Relaxed structures: Pm-3m RuAl(110) on P6/mmm TaB2(10-11)

2 cells of RuAl(110) on 2 of TaB2(10-11), with [001] along [1-210]; the film is strained by +3.5% and +0.9% in the plane and −1.5% along its normal. The learned potential PET-MAD placed the film on the substrate, for up to three pairs of terminations. DFT then relaxed up to 6 Å on each side of the interface, with the rest of the substrate held and the rest of the film rigid, and the same atoms of each slab alone.

The interface (12 Al, 24 B, 12 Ru and 12 Ta atoms), relaxed in r2SCAN+rVV10:
60
Lattice="3.082 0 0 0 8.5047 0 0 0 38.4" pbc="T T F"
B 0.002 1.838 7.609
B 1.543 6.091 7.609
B 1.542 2.491 7.884
B 0.001 6.744 7.884
Ta 1.542 0.058 8.014
Ta 0.001 4.311 8.014
B 1.542 3.587 9.65
B 0.001 7.839 9.65
Ta 0.002 1.771 10.005
Ta 1.542 6.023 10.005
B 0 4.177 10.329
B 1.541 8.43 10.329
B 1.541 1.073 11.72
B 0 5.325 11.72
Ta 1.541 3.482 12.062
Ta 0 7.734 12.062
B 0 1.632 12.411
B 1.541 5.884 12.411
B 0 2.749 13.796
B 1.541 7.001 13.796
Ta 1.543 0.899 14.138
Ta 3.08 5.152 14.138
B 1.544 3.313 14.499
B 3.079 7.566 14.499
B 3.082 0.188 15.878
B 1.542 4.441 15.878
Ta 0.006 2.582 16.214
Ta 1.536 6.835 16.214
B 1.539 0.745 16.585
B 0.002 4.998 16.585
B 1.583 1.918 17.95
B 3.04 6.17 17.95
Ta 3.062 0.048 18.221
Ta 1.562 4.3 18.22
B 0.108 2.505 18.687
B 1.433 6.757 18.687
Ru 1.847 1.8 20.169
Ru 2.776 6.052 20.169
Al 0.531 3.793 20.689
Al 1.012 8.045 20.689
Al 0.742 1.762 22.617
Ru 2.211 3.891 22.579
Al 0.801 6.015 22.617
Ru 2.414 8.143 22.578
Ru 2.304 1.766 24.66
Al 0.742 3.893 24.675
Ru 2.322 6.019 24.66
Al 0.801 8.145 24.675
Al 0.772 1.76 26.726
Ru 2.313 3.887 26.744
Al 0.772 6.012 26.726
Ru 2.313 8.139 26.744
Ru 2.314 1.758 28.774
Al 0.772 3.884 28.815
Ru 2.314 6.01 28.774
Al 0.772 8.136 28.815
Al 0.774 1.759 30.803
Ru 2.314 3.886 30.837
Al 0.774 6.012 30.803
Ru 2.314 8.139 30.837

The strained slab of Pm-3m RuAl(110) alone (12 Al and 12 Ru atoms), relaxed in r2SCAN+rVV10:
24
Lattice="3.082 0 0 0 8.5047 0 0 0 24" pbc="T T F"
Ru 2.314 1.721 6.839
Ru 2.315 5.973 6.839
Al 0.774 3.847 6.878
Al 0.773 8.099 6.878
Al 0.773 1.719 8.871
Ru 2.314 3.845 8.933
Al 0.773 5.971 8.87
Ru 2.314 8.097 8.932
Ru 2.314 1.72 10.955
Al 0.773 3.846 10.98
Ru 2.314 5.972 10.955
Al 0.773 8.099 10.98
Al 0.773 1.721 13.022
Ru 2.314 3.847 13.04
Al 0.773 5.973 13.022
Ru 2.314 8.1 13.04
Ru 2.315 1.718 15.07
Al 0.773 3.844 15.111
Ru 2.315 5.971 15.07
Al 0.773 8.097 15.111
Al 0.775 1.72 17.1
Ru 2.316 3.847 17.133
Al 0.775 5.972 17.1
Ru 2.316 8.099 17.133
